Relaxed point defects in ZnGaSbTe (R3m)

Each is one defect in a periodic cell, named by the atoms that it adds and removes. Nearby atoms may have rearranged, and its site needn't be the most stable one. Unless it was free, the lattice is the bulk crystal's, which may come from another functional.

One interstitial Te atom (Ga12Sb12Te13Zn12, charge -1, atomic moments summing to 0.6 μB), loosely relaxed in r2SCAN+rVV10:
49
Lattice="-8.6107 2.4857 -7.0605 -2.1527 -8.6999 -7.0605 -10.7634 1.2428 7.0605" pbc="T T T"
Sb -10.715 -6.054 -11.44
Ga -10.77 -3.611 -10.583
Te -4.27 -7.54 -8.032
Te -15.123 -3.76 -8
Te -6.502 -3.788 -7.982
Te -10.834 -3.739 -7.935
Zn -4.378 -5.09 -7.07
Zn -17.251 -5.016 -7.08
Zn -12.977 -5.014 -7.094
Zn -8.671 -4.974 -7.048
Zn -21.431 -4.9 -6.967
Zn -11.227 -1.343 -6.968
Te -8.177 -0.048 -6.847
Sb -19.385 -1.28 -4.577
Sb -17.225 -4.978 -4.473
Sb -12.94 -4.933 -4.495
Sb -8.618 -4.95 -4.463
Sb -4.318 -4.924 -4.454
Sb -12.919 2.535 -4.493
Sb -15.137 -1.286 -4.425
Sb -10.772 -1.212 -4.436
Sb -6.193 -1.35 -4.312
Ga -15.1 1.256 -3.768
Ga -15.044 -6.246 -3.674
Ga -10.784 -6.19 -3.686
Ga -8.529 -2.431 -3.678
Ga -10.716 1.324 -3.713
Ga -6.456 -6.178 -3.602
Ga -17.274 -2.495 -3.575
Ga -12.914 -2.46 -3.591
Ga -6.458 1.206 -3.647
Ga -3.961 -2.508 -3.37
Te -1.507 -2.421 -1.904
Te -15.056 1.275 -1.128
Te -10.7 1.267 -1.062
Te -10.756 -6.249 -1.03
Te -8.781 -2.468 -1.001
Te -6.44 1.271 -0.966
Te -13.023 -2.534 -0.946
Te -4.758 -2.517 -0.717
Zn -12.895 0.048 -0.421
Zn -10.874 -3.804 -0.108
Zn -8.579 0.008 -0.087
Zn -4.324 -0.007 -0.025
Zn -6.839 -3.834 0.078
Zn -16.796 -0.189 0.117
Sb -12.988 0.142 2.134
Sb -8.634 0.037 2.503
Ga -10.865 -1.205 2.976

One interstitial Sb atom (Ga12Sb13Te12Zn12, charge +1), loosely relaxed in r2SCAN+rVV10:
49
Lattice="-8.6107 2.4857 -7.0605 -2.1527 -8.6999 -7.0605 -10.7634 1.2428 7.0605" pbc="T T T"
Sb -10.65 -6.169 -11.333
Ga -10.666 -3.666 -10.509
Te -4.865 -7.46 -8.147
Te -8.671 -0.357 -8.11
Te -14.86 -3.748 -7.988
Te -6.307 -3.722 -7.998
Te -10.705 -3.788 -7.874
Zn -16.934 -5.063 -7.06
Zn -8.448 -4.909 -7.073
Zn -15.044 -1.274 -7.096
Zn -12.82 -5.072 -6.985
Zn -10.879 -1.339 -7.023
Sb -17.166 -4.916 -4.508
Sb -8.492 -4.941 -4.476
Sb -19.285 -1.258 -4.499
Sb -15.007 -1.231 -4.493
Sb -10.705 -1.24 -4.456
Sb -6.402 -1.235 -4.479
Sb -12.928 2.518 -4.473
Sb -12.859 -4.991 -4.373
Sb -4.207 -4.995 -4.446
Ga -15.066 -6.221 -3.686
Ga -10.764 1.258 -3.699
Ga -10.65 -6.19 -3.637
Ga -6.363 -6.198 -3.587
Ga -12.863 -2.464 -3.623
Ga -8.54 -2.455 -3.609
Ga -4.252 -2.493 -3.644
Ga -17.129 -2.448 -3.593
Ga -15.039 1.244 -3.619
Ga -6.315 1.222 -3.6
Te -10.101 -5.934 -1.051
Te -12.836 -2.491 -0.969
Te -4.309 -2.52 -0.971
Te -8.435 -2.296 -0.959
Te -15.065 1.237 -0.964
Te -10.818 1.246 -1.013
Te -6.583 1.338 -0.95
Zn -0.748 -0.469 -0.779
Zn -12.933 -0.02 -0.059
Zn -14.919 -3.858 0.003
Zn -10.555 -3.472 -0.042
Zn -4.675 -0.124 0.033
Zn -17.16 -0.004 -0.003
Zn -8.691 0.127 0.012
Sb -12.532 -6.021 0.31
Sb -12.877 -0.008 2.545
Sb -8.582 0.023 2.616
Ga -10.725 -1.271 3.363

One interstitial Sb atom (Ga12Sb13Te12Zn12, charge +3), relaxed in r2SCAN+rVV10:
49
Lattice="-8.6107 2.4857 -7.0605 -2.1527 -8.6999 -7.0605 -10.7634 1.2428 7.0605" pbc="T T T"
Sb -10.732 -6.2 -11.547
Ga -10.689 -3.743 -10.609
Te -4.289 -7.463 -7.993
Te -15.075 -3.826 -8.01
Te -10.755 -3.73 -7.975
Te -6.469 -3.734 -8.031
Te -8.611 0.013 -7.996
Zn -17.277 -5.006 -7.075
Zn -12.88 -4.993 -7.068
Zn -8.589 -4.955 -7.149
Zn -10.743 -1.253 -7.147
Zn -15.101 -1.264 -6.966
Sb -10.951 -1.145 -4.552
Sb -17.197 -4.994 -4.482
Sb -8.673 -5.015 -4.526
Sb -4.235 -5.026 -4.535
Sb -12.906 -4.947 -4.469
Sb -19.379 -1.218 -4.481
Sb -6.464 -1.158 -4.54
Sb -12.926 2.273 -4.549
Sb -15.118 -1.277 -4.403
Ga -4.066 -2.354 -3.787
Ga -6.466 -6.485 -3.723
Ga -8.852 -2.367 -3.733
Ga -15.04 -6.155 -3.574
Ga -17.281 -2.525 -3.624
Ga -12.961 -2.506 -3.57
Ga -15.101 1.203 -3.567
Ga -10.688 1.285 -3.587
Ga -6.432 1.311 -3.552
Ga -10.815 -6.246 -3.549
Sb -6.445 -3.716 -2.894
Te -4.259 -2.453 -1.011
Te -8.692 -2.446 -0.954
Te -10.74 1.255 -0.969
Te -10.772 -6.219 -0.922
Te -12.918 -2.479 -0.931
Te -15.057 1.236 -0.928
Te -6.454 1.255 -0.918
Zn -15.098 -3.722 -0.117
Zn -17.231 -0.025 -0.125
Zn -12.888 0.011 -0.095
Zn -4.305 0.031 -0.084
Zn -10.82 -3.76 -0.016
Zn -8.605 0.041 -0.01
Sb -12.712 0.111 2.501
Sb -8.571 -0.006 2.588
Ga -10.686 -1.252 3.48
Zn -10.76 1.241 7.038

One interstitial Sb atom (Ga12Sb13Te12Zn12, charge -1), loosely relaxed in r2SCAN+rVV10:
49
Lattice="-8.6107 2.4857 -7.0605 -2.1527 -8.6999 -7.0605 -10.7634 1.2428 7.0605" pbc="T T T"
Sb -10.681 -6.139 -11.56
Ga -10.714 -3.667 -10.638
Te -4.178 -7.252 -8.006
Te -10.648 -3.65 -7.969
Te -8.258 0.048 -8.004
Te -15.337 -4.066 -7.896
Te -6.491 -3.798 -7.898
Zn -12.902 -4.801 -7.093
Zn -10.47 -1.112 -7.121
Zn -17.504 -5.184 -6.974
Zn -8.648 -5.013 -7.005
Zn -15.71 -1.528 -6.777
Sb -12.86 -4.89 -4.488
Sb -10.668 -1.167 -4.52
Sb -17.214 -4.97 -4.397
Sb -8.556 -4.945 -4.406
Sb -4.229 -4.867 -4.443
Sb -6.357 -1.253 -4.387
Sb -19.336 -1.194 -4.429
Sb -12.865 2.588 -4.427
Sb -15.125 -1.235 -4.318
Ga -12.839 -2.397 -3.686
Ga -4.053 -2.323 -3.657
Ga -10.677 1.324 -3.688
Ga -14.986 -6.164 -3.627
Ga -10.723 -6.147 -3.595
Ga -8.556 -2.45 -3.577
Ga -6.442 1.242 -3.574
Ga -15.002 1.299 -3.598
Ga -6.386 -6.119 -3.475
Ga -17.243 -2.49 -3.476
Sb -3.377 -1.791 -1.183
Te -5.003 -3.922 -1.04
Te -12.889 -2.343 -0.999
Te -10.578 1.409 -1.036
Te -10.779 -6.143 -0.931
Te -8.774 -2.435 -0.911
Te -14.995 1.138 -0.928
Te -6.459 1.243 -0.914
Zn -12.664 0.162 -0.167
Zn -12.889 -7.414 -0.042
Zn -10.882 -3.673 0.027
Zn -14.962 -3.577 0.018
Zn -8.588 0.024 0.02
Zn -17.071 -0.11 0.074
Zn -4.255 0.246 0.054
Sb -12.7 0.111 2.403
Sb -8.53 0.066 2.611
Ga -10.655 -1.18 3.459

One interstitial Sb atom (Ga12Sb13Te12Zn12, charge -3), relaxed in r2SCAN+rVV10:
49
Lattice="-8.6107 2.4857 -7.0605 -2.1527 -8.6999 -7.0605 -10.7634 1.2428 7.0605" pbc="T T T"
Sb -10.736 -6.113 -11.68
Ga -10.847 -3.692 -10.699
Te -4.409 -7.364 -8.115
Te -6.574 -3.762 -7.995
Te -15.177 -3.742 -8.024
Te -10.861 -3.669 -8.018
Zn -17.327 -5.03 -7.13
Zn -8.747 -4.959 -7.073
Zn -12.979 -4.939 -7.118
Zn -4.458 -4.992 -7.025
Zn -11.052 -1.244 -6.977
Te -8.008 -0.369 -6.535
Sb -19.439 -1.285 -4.581
Sb -17.266 -4.985 -4.527
Sb -12.956 -4.928 -4.517
Sb -8.646 -4.934 -4.491
Sb -12.914 2.6 -4.504
Sb -4.327 -4.775 -4.419
Sb -15.197 -1.302 -4.422
Sb -10.77 -1.247 -4.417
Sb -5.989 -1.473 -4.108
Ga -15.076 -6.275 -3.768
Ga -6.499 1.129 -3.767
Ga -15.078 1.26 -3.798
Ga -10.711 1.324 -3.818
Ga -10.798 -6.222 -3.733
Ga -8.462 -2.389 -3.733
Ga -6.433 -6.113 -3.638
Ga -17.331 -2.516 -3.578
Ga -12.95 -2.455 -3.596
Ga -3.696 -2.439 -2.983
Sb -1.242 -2.184 -1.635
Te -10.637 1.358 -1.165
Te -10.887 -6.348 -1.076
Te -15.017 1.235 -1.132
Te -8.843 -2.519 -1.023
Te -6.507 1.302 -1.034
Te -13.051 -2.498 -0.946
Te -4.75 -2.477 -0.381
Zn -12.764 0.123 -0.417
Zn -0.147 -0.183 -0.197
Zn -10.949 -3.877 -0.114
Zn -8.609 -0.021 -0.134
Zn -4.377 0.114 -0.045
Zn -6.896 -3.831 0.075
Zn -16.547 -0.315 0.311
Sb -12.923 0.074 2.109
Sb -8.645 -0.01 2.456
Ga -10.854 -1.231 3.134

One interstitial Sb atom (Ga12Sb13Te12Zn12, charge +2, atomic moments summing to 0.6 μB), relaxed in r2SCAN+rVV10:
49
Lattice="-8.6107 2.4857 -7.0605 -2.1527 -8.6999 -7.0605 -10.7634 1.2428 7.0605" pbc="T T T"
Sb -10.696 -6.241 -11.299
Ga -10.683 -3.678 -10.484
Te -4.722 -7.414 -8.172
Te -8.582 -0.212 -8.077
Te -14.935 -3.741 -8.019
Te -6.391 -3.702 -8.014
Te -10.712 -3.759 -7.873
Zn -17.009 -5.049 -7.094
Zn -12.869 -5.039 -7.066
Zn -8.499 -4.952 -7.062
Zn -14.981 -1.285 -7.088
Zn -10.778 -1.288 -7.05
Sb -12.881 -4.981 -4.463
Sb -8.519 -4.966 -4.471
Sb -4.228 -4.997 -4.453
Sb -17.173 -4.927 -4.525
Sb -10.696 -1.265 -4.47
Sb -6.399 -1.269 -4.485
Sb -19.287 -1.249 -4.479
Sb -14.998 -1.241 -4.491
Sb -12.927 2.51 -4.494
Ga -15.051 -6.231 -3.746
Ga -10.708 -6.215 -3.716
Ga -10.829 1.205 -3.659
Ga -6.386 -6.213 -3.604
Ga -17.122 -2.467 -3.612
Ga -12.857 -2.487 -3.649
Ga -8.541 -2.482 -3.615
Ga -4.242 -2.494 -3.631
Ga -15.034 1.235 -3.631
Ga -6.304 1.191 -3.625
Te -10.336 -6.069 -1.062
Te -12.818 -2.506 -0.99
Te -4.255 -2.519 -0.969
Te -8.404 -2.372 -0.972
Te -15.019 1.224 -0.98
Te -10.768 1.23 -0.998
Te -6.522 1.31 -0.975
Zn -0.778 -0.434 -0.347
Zn -10.515 -3.534 -0.073
Zn -12.89 -0.034 -0.071
Zn -15.009 -3.71 -0.027
Zn -4.561 -0.102 -0.005
Zn -17.107 0.007 -0.001
Zn -8.629 0.069 -0.031
Sb -12.597 -5.719 0.578
Sb -12.884 -0.021 2.532
Sb -8.569 -0.008 2.569
Ga -10.729 -1.229 3.372

One interstitial Sb atom (Ga12Sb13Te12Zn12, charge -2, atomic moments summing to 0.5 μB), loosely relaxed in r2SCAN+rVV10:
49
Lattice="-8.6107 2.4857 -7.0605 -2.1527 -8.6999 -7.0605 -10.7634 1.2428 7.0605" pbc="T T T"
Sb -10.738 -6.146 -11.641
Ga -10.808 -3.715 -10.685
Te -4.428 -7.336 -8.063
Te -6.573 -3.757 -8.043
Te -15.171 -3.733 -8.023
Te -10.858 -3.68 -8.011
Zn -17.316 -5.006 -7.126
Zn -8.731 -4.959 -7.085
Zn -12.989 -4.947 -7.113
Zn -4.462 -4.945 -7.03
Zn -11.031 -1.254 -6.986
Te -8.123 -0.388 -6.534
Sb -19.437 -1.275 -4.6
Sb -17.261 -4.975 -4.529
Sb -12.954 -4.921 -4.507
Sb -8.644 -4.94 -4.498
Sb -12.903 2.569 -4.507
Sb -4.323 -4.861 -4.424
Sb -15.163 -1.279 -4.44
Sb -10.796 -1.246 -4.406
Sb -6.036 -1.454 -4.181
Ga -15.059 1.263 -3.764
Ga -15.082 -6.205 -3.693
Ga -10.8 -6.209 -3.718
Ga -8.487 -2.409 -3.726
Ga -6.476 1.14 -3.74
Ga -10.72 1.306 -3.743
Ga -6.464 -6.141 -3.63
Ga -17.317 -2.495 -3.632
Ga -12.956 -2.456 -3.576
Ga -3.746 -2.522 -3.163
Sb -1.154 -2.148 -1.667
Te -10.886 -6.347 -1.062
Te -15.048 1.253 -1.103
Te -10.712 1.316 -1.083
Te -8.82 -2.521 -1.022
Te -6.52 1.295 -1.033
Te -13.047 -2.508 -0.929
Te -4.678 -2.485 -0.587
Zn -12.867 0.066 -0.33
Zn -0.163 -0.128 -0.162
Zn -10.926 -3.877 -0.128
Zn -8.62 -0.023 -0.145
Zn -4.397 0.091 -0.046
Zn -6.82 -3.791 0.052
Zn -16.651 -0.296 0.239
Sb -12.869 0.115 2.235
Sb -8.583 0.016 2.443
Ga -10.745 -1.238 3.142

One interstitial Ga atom (Ga13Sb12Te12Zn12, charge +3), relaxed in r2SCAN+rVV10:
49
Lattice="-8.6107 2.4857 -7.0605 -2.1527 -8.6999 -7.0605 -10.7634 1.2428 7.0605" pbc="T T T"
Sb -10.799 -6.236 -11.561
Ga -10.56 -3.807 -10.617
Te -6.505 -3.748 -8.156
Te -4.307 -7.465 -7.966
Te -15.083 -3.736 -7.962
Te -10.803 -3.712 -7.983
Te -8.614 0.007 -7.969
Zn -8.675 -5.007 -7.152
Zn -17.229 -5.016 -7.092
Zn -12.947 -4.991 -7.086
Zn -10.758 -1.243 -7.056
Ga -6.401 -3.696 -5.36
Sb -17.156 -4.962 -4.489
Sb -8.588 -4.963 -4.453
Sb -12.937 -4.944 -4.476
Sb -19.343 -1.184 -4.494
Sb -14.991 -1.204 -4.535
Sb -10.807 -1.244 -4.457
Sb -12.943 2.443 -4.457
Sb -4.23 -5.041 -4.381
Sb -6.484 -1.14 -4.373
Ga -17.151 -2.436 -3.837
Ga -10.936 -6.313 -3.551
Ga -15.053 -6.241 -3.559
Ga -12.934 -2.489 -3.561
Ga -15.075 1.219 -3.559
Ga -10.795 1.226 -3.568
Ga -6.423 1.458 -3.558
Ga -6.43 -6.309 -3.528
Ga -4.263 -2.458 -3.54
Ga -8.675 -2.418 -3.522
Te -10.739 -6.205 -0.936
Te -12.956 -2.477 -0.908
Te -8.624 -2.497 -0.9
Te -4.269 -2.472 -0.923
Te -15.079 1.202 -0.907
Te -10.761 1.243 -0.928
Te -6.461 1.198 -0.921
Zn -15.091 -3.747 -0.052
Zn -6.433 -3.714 -0.075
Zn -12.901 -7.444 -0.047
Zn -10.807 -3.722 -0.039
Zn -17.249 -0.004 -0.043
Zn -12.906 0.005 -0.04
Zn -8.639 -0.02 -0.026
Zn -4.306 -0.009 0.002
Sb -12.9 0.008 2.564
Sb -8.584 -0.029 2.583
Ga -10.771 -1.207 3.495

One interstitial Ga atom (Ga13Sb12Te12Zn12, charge +2, atomic moments summing to 0.6 μB), relaxed in r2SCAN+rVV10:
49
Lattice="-8.6107 2.4857 -7.0605 -2.1527 -8.6999 -7.0605 -10.7634 1.2428 7.0605" pbc="T T T"
Sb -10.801 -6.236 -11.544
Ga -10.6 -3.795 -10.612
Te -6.481 -3.74 -8.155
Te -4.308 -7.467 -7.978
Te -15.082 -3.733 -7.971
Te -10.781 -3.726 -7.97
Te -8.62 0.001 -7.98
Zn -17.233 -5.015 -7.097
Zn -12.944 -4.989 -7.083
Zn -8.654 -5.005 -7.096
Zn -10.761 -1.245 -7.062
Ga -6.432 -3.713 -5.356
Sb -17.172 -4.97 -4.493
Sb -12.947 -4.949 -4.474
Sb -19.358 -1.197 -4.494
Sb -15.003 -1.206 -4.529
Sb -10.793 -1.238 -4.46
Sb -12.928 2.459 -4.461
Sb -8.658 -5.004 -4.411
Sb -4.208 -5.03 -4.398
Sb -6.468 -1.125 -4.393
Ga -17.165 -2.445 -3.821
Ga -10.905 -6.294 -3.558
Ga -15.056 -6.22 -3.571
Ga -12.922 -2.486 -3.583
Ga -4.256 -2.453 -3.568
Ga -15.067 1.237 -3.582
Ga -10.784 1.234 -3.572
Ga -6.431 1.424 -3.552
Ga -6.432 -6.28 -3.548
Ga -8.657 -2.436 -3.549
Te -10.761 -6.219 -0.921
Te -12.94 -2.474 -0.927
Te -8.623 -2.492 -0.913
Te -4.275 -2.473 -0.938
Te -15.07 1.208 -0.928
Te -10.768 1.239 -0.926
Te -6.461 1.216 -0.909
Zn -6.437 -3.712 -0.07
Zn -15.067 -3.749 -0.04
Zn -10.803 -3.729 -0.04
Zn -17.241 0.009 -0.036
Zn -12.911 0.001 -0.014
Zn -8.638 -0.016 -0.016
Zn -4.304 -0.009 -0.004
Sb -12.891 0.015 2.589
Sb -8.6 -0.035 2.59
Ga -10.76 -1.224 3.486
Zn -10.761 1.244 7.034

Te in place of one Ga atom (Ga11Sb12Te13Zn12, charge +1), relaxed in r2SCAN+rVV10:
48
Lattice="-8.6107 2.4857 -7.0605 -2.1527 -8.6999 -7.0605 -10.7634 1.2428 7.0605" pbc="T T T"
Sb -10.799 -6.24 -11.399
Ga -10.736 -3.716 -10.679
Te -6.409 -3.711 -8.055
Te -15.124 -3.728 -8.042
Te -10.773 -3.702 -8.016
Te -4.288 -7.478 -7.937
Te -8.622 0.017 -7.941
Zn -8.586 -4.964 -7.308
Zn -12.944 -4.959 -7.227
Zn -6.476 -1.254 -7.082
Zn -10.787 -1.232 -7.072
Zn -17.191 -5.011 -6.995
Zn -8.697 2.428 -6.904
Sb -8.392 -4.856 -4.719
Sb -13.075 -4.885 -4.606
Sb -4.28 -4.961 -4.471
Sb -15.056 -1.244 -4.489
Sb -10.76 -1.223 -4.467
Sb -6.434 -1.238 -4.479
Sb -12.899 2.472 -4.467
Sb -17.146 -4.989 -4.41
Sb -19.345 -1.182 -4.412
Te -10.691 -6.175 -3.62
Ga -6.412 -6.234 -3.634
Ga -17.196 -2.479 -3.642
Ga -4.304 -2.489 -3.589
Ga -12.888 -2.442 -3.575
Ga -8.6 -2.447 -3.637
Ga -15.014 1.234 -3.572
Ga -6.429 1.248 -3.626
Ga -15.049 -6.266 -3.514
Ga -10.781 1.231 -3.52
Te -8.63 -2.538 -0.984
Te -6.447 1.213 -0.961
Te -12.914 -2.506 -0.923
Te -4.323 -2.492 -0.936
Te -15.09 1.249 -0.923
Te -10.82 1.214 -0.884
Te -10.812 -6.246 -0.363
Zn -8.62 -0.032 -0.163
Zn -15.07 -3.74 -0.012
Zn -6.466 -3.739 -0.036
Zn -12.979 -0.034 0.007
Zn -4.312 -0.02 -0.014
Zn -10.777 -3.689 0.061
Sb -8.609 -0.184 2.456
Sb -12.928 -0.015 2.609
Ga -10.792 -1.213 3.543

Zn in place of one Te atom (Ga12Sb12Te11Zn13, charge -2), relaxed in r2SCAN+rVV10:
48
Lattice="-8.6107 2.4857 -7.0605 -2.1527 -8.6999 -7.0605 -10.7634 1.2428 7.0605" pbc="T T T"
Sb -10.711 -6.188 -11.37
Ga -10.728 -3.68 -10.56
Te -6.503 -3.708 -8.084
Te -15.193 -3.816 -8.012
Te -4.206 -7.471 -7.916
Te -10.77 -3.618 -7.914
Te -8.517 0.306 -7.936
Zn -8.623 -5.007 -7.173
Zn -4.38 -4.951 -7.101
Zn -12.994 -4.916 -7.101
Zn -10.648 -1.081 -7.054
Zn -17.523 -5.151 -7.026
Sb -8.592 -4.981 -4.587
Sb -12.874 -4.992 -4.506
Sb -4.29 -4.983 -4.462
Sb -6.463 -1.25 -4.465
Sb -19.4 -1.215 -4.504
Sb -15.067 -1.236 -4.529
Sb -17.152 -5.037 -4.435
Sb -10.733 -1.233 -4.442
Sb -12.896 2.477 -4.442
Ga -17.23 -2.499 -3.702
Ga -12.926 -2.501 -3.655
Ga -6.473 -6.196 -3.613
Ga -8.589 -2.542 -3.595
Ga -4.284 -2.482 -3.624
Ga -15.086 1.246 -3.621
Ga -10.744 1.242 -3.563
Ga -14.988 -6.212 -3.533
Ga -10.695 -6.122 -3.488
Ga -6.389 1.22 -3.542
Zn -10.52 -6.438 -1.174
Te -12.964 -2.501 -0.967
Te -8.816 -2.75 -0.95
Te -4.311 -2.507 -0.943
Te -15.021 1.124 -0.94
Te -6.457 1.133 -0.886
Te -10.725 1.237 -0.903
Zn -6.538 -3.789 -0.087
Zn -11.424 -4.429 0.014
Zn -8.647 -0.251 -0.034
Zn -17.276 0.019 -0.046
Zn -12.873 -0.048 0.001
Zn -4.241 -0.023 0.005
Zn -12.485 -6.819 0.253
Sb -12.877 -0.001 2.618
Sb -8.591 0.064 2.556
Ga -10.69 -1.214 3.499

Zn in place of one Te atom (Ga12Sb12Te11Zn13, charge -4), relaxed in r2SCAN+rVV10:
48
Lattice="-8.6107 2.4857 -7.0605 -2.1527 -8.6999 -7.0605 -10.7634 1.2428 7.0605" pbc="T T T"
Sb -10.825 -6.256 -11.61
Ga -10.672 -3.76 -10.747
Te -10.748 -3.808 -8.042
Te -14.981 -3.701 -8.025
Te -6.392 -3.693 -8.018
Te -4.38 -7.493 -7.941
Te -8.677 -0.05 -7.944
Zn -17.386 -4.652 -7.284
Zn -10.78 -1.345 -7.055
Zn -12.936 -5.017 -7.026
Zn -8.541 -4.928 -7.034
Sb -17.162 -4.958 -4.58
Sb -19.336 -1.2 -4.586
Sb -4.258 -4.978 -4.477
Sb -6.438 -1.202 -4.478
Sb -12.833 -5.097 -4.428
Sb -8.684 -5.015 -4.433
Sb -10.777 -1.281 -4.436
Sb -15.027 -1.229 -4.442
Sb -12.957 2.488 -4.434
Ga -17.216 -2.481 -3.66
Ga -6.435 1.334 -3.683
Ga -15.082 -6.189 -3.578
Ga -6.453 -6.161 -3.642
Ga -12.92 -2.598 -3.59
Ga -8.558 -2.509 -3.639
Ga -4.287 -2.478 -3.622
Ga -10.777 1.234 -3.558
Ga -15.162 1.281 -3.591
Ga -10.723 -6.184 -2.958
Te -8.535 -2.425 -0.962
Te -6.523 1.296 -0.976
Te -12.808 -2.577 -0.918
Te -4.278 -2.467 -0.929
Te -10.869 1.18 -0.877
Te -15.089 1.38 -0.921
Zn -10.902 -6.297 -0.607
Zn -12.853 -7.423 -0.165
Zn -10.564 -4.035 -0.234
Zn -13.105 -0.111 -0.054
Zn -15 -3.745 -0.038
Zn -6.429 -3.717 -0.004
Zn -8.66 0.003 0.045
Zn -4.404 0.038 0.007
Zn -17.198 0.064 -0.042
Sb -12.911 -0.004 2.586
Sb -8.667 0.134 2.64
Ga -10.738 -1.272 3.479

Zn in place of one Te atom (Ga12Sb12Te11Zn13, charge -3, atomic moments summing to 0.5 μB), loosely relaxed in r2SCAN+rVV10:
48
Lattice="-8.6107 2.4857 -7.0605 -2.1527 -8.6999 -7.0605 -10.7634 1.2428 7.0605" pbc="T T T"
Sb -10.819 -6.251 -11.483
Ga -10.677 -3.724 -10.718
Te -6.462 -3.735 -8.076
Te -4.319 -7.491 -7.967
Te -15.065 -3.762 -8.011
Te -10.769 -3.751 -8.018
Te -8.647 -0.005 -7.964
Zn -17.463 -4.93 -7.386
Zn -8.595 -4.965 -7.076
Zn -10.768 -1.275 -7.058
Zn -12.94 -4.973 -6.978
Zn -21.459 -4.944 -7.032
Sb -17.171 -4.973 -4.632
Sb -19.353 -1.197 -4.622
Sb -8.589 -4.965 -4.464
Sb -4.254 -4.973 -4.493
Sb -15.05 -1.242 -4.505
Sb -6.435 -1.201 -4.486
Sb -12.743 -5.09 -4.364
Sb -10.769 -1.258 -4.439
Sb -12.933 2.48 -4.437
Ga -17.231 -2.491 -3.724
Ga -6.407 1.314 -3.657
Ga -15.04 -6.159 -3.608
Ga -6.41 -6.182 -3.624
Ga -12.934 -2.563 -3.642
Ga -8.556 -2.471 -3.619
Ga -4.288 -2.478 -3.625
Ga -15.145 1.253 -3.648
Ga -10.791 1.224 -3.516
Ga -10.491 -6.079 -2.91
Te -12.943 -2.472 -0.964
Te -15.076 1.206 -0.971
Te -6.473 1.245 -0.957
Te -8.626 -2.459 -0.944
Te -4.317 -2.491 -0.938
Te -10.815 1.216 -0.852
Zn -10.911 -6.281 -0.565
Zn -10.832 -3.941 -0.309
Zn -6.497 -3.756 -0.051
Zn -15.073 -3.745 -0.054
Zn -17.24 -0.008 -0.048
Zn -12.995 -0.041 0.013
Zn -4.328 0.012 0.004
Zn -8.622 -0.009 0.082
Sb -12.899 0.009 2.619
Sb -8.625 0.2 2.691
Ga -10.703 -1.245 3.457

Zn in place of one Sb atom (Ga12Sb11Te12Zn13, charge +1), loosely relaxed in r2SCAN+rVV10:
48
Lattice="-8.6107 2.4857 -7.0605 -2.1527 -8.6999 -7.0605 -10.7634 1.2428 7.0605" pbc="T T T"
Zn -10.697 -6.177 -11.425
Ga -10.963 -3.851 -10.857
Te -10.781 -3.734 -8.109
Te -6.494 -3.754 -8.031
Te -15.054 -3.716 -8.001
Te -4.278 -7.425 -7.916
Te -8.571 -0.007 -7.923
Zn -17.168 -4.981 -7.052
Zn -8.682 -5.01 -7.135
Zn -12.889 -4.921 -7.059
Zn -10.762 -1.28 -7.082
Sb -17.288 -5.012 -4.451
Sb -8.676 -5.01 -4.497
Sb -4.374 -4.875 -4.472
Sb -6.411 -1.359 -4.473
Sb -19.443 -1.29 -4.452
Sb -15.081 -1.246 -4.468
Sb -10.699 -1.206 -4.465
Sb -12.867 2.531 -4.472
Sb -12.922 -4.896 -4.431
Ga -6.658 1.128 -3.814
Ga -10.823 -6.253 -3.612
Ga -15.085 -6.166 -3.574
Ga -6.497 -6.165 -3.615
Ga -17.282 -2.524 -3.625
Ga -8.594 -2.542 -3.613
Ga -12.914 -2.412 -3.563
Ga -4.235 -2.447 -3.565
Ga -15.014 1.215 -3.563
Ga -10.731 1.276 -3.566
Te -6.473 1.236 -1.057
Te -10.719 -6.19 -0.891
Te -8.594 -2.487 -0.941
Te -4.282 -2.471 -0.917
Te -12.904 -2.447 -0.911
Te -15.029 1.237 -0.91
Te -10.69 1.287 -0.912
Zn -12.859 -7.438 -0.151
Zn -15.096 -3.665 -0.007
Zn -10.752 -3.681 0.007
Zn -6.449 -3.725 -0.022
Zn -17.178 -0.062 -0.012
Zn -12.874 0.025 0.012
Zn -8.55 -0.005 -0.009
Zn -4.338 0.022 -0.031
Sb -12.847 0.044 2.634
Sb -8.557 -0.044 2.619
Ga -10.737 -1.285 3.476

Zn in place of one Sb atom (Ga12Sb11Te12Zn13, charge -2, atomic moments summing to 0.6 μB), loosely relaxed in r2SCAN+rVV10:
48
Lattice="-8.6107 2.4857 -7.0605 -2.1527 -8.6999 -7.0605 -10.7634 1.2428 7.0605" pbc="T T T"
Zn -10.815 -6.257 -11.529
Ga -10.68 -4.022 -10.775
Te -4.31 -7.483 -7.98
Te -15.051 -3.753 -7.994
Te -10.75 -3.764 -8.027
Te -6.46 -3.745 -7.991
Te -8.627 -0.021 -7.985
Zn -12.883 -5.021 -7.076
Zn -10.781 -1.308 -7.063
Zn -17.216 -4.978 -7.041
Zn -8.635 -5.003 -7.039
Zn -4.324 -4.998 -7.014
Zn -6.483 -1.271 -7.02
Zn -8.683 2.421 -6.92
Sb -12.902 -5.023 -4.451
Sb -10.803 -1.259 -4.455
Sb -15.051 -1.249 -4.455
Sb -12.939 2.437 -4.457
Sb -17.215 -4.999 -4.435
Sb -8.553 -4.953 -4.424
Sb -4.2 -5.03 -4.415
Sb -19.38 -1.25 -4.432
Sb -6.445 -1.143 -4.419
Ga -10.63 1.306 -3.814
Ga -4.366 -2.533 -3.658
Ga -6.659 1.441 -3.722
Ga -15.065 -6.246 -3.606
Ga -10.711 -6.199 -3.568
Ga -6.389 -6.246 -3.634
Ga -17.204 -2.494 -3.628
Ga -12.912 -2.533 -3.607
Ga -8.59 -2.431 -3.636
Ga -15.097 1.248 -3.608
Te -4.302 -2.496 -0.957
Te -10.756 1.234 -1.025
Te -6.47 1.248 -0.972
Te -10.801 -6.254 -0.883
Te -12.914 -2.516 -0.928
Te -8.607 -2.482 -0.938
Te -15.076 1.225 -0.93
Zn -10.744 -3.751 0.022
Zn -6.453 -3.74 -0.015
Zn -12.876 0.001 -0.032
Zn -8.622 0.031 -0.025
Zn -4.359 -0.002 -0.007
Sb -12.943 -0.032 2.592
Sb -8.635 0.02 2.6
Ga -10.773 -1.248 3.448
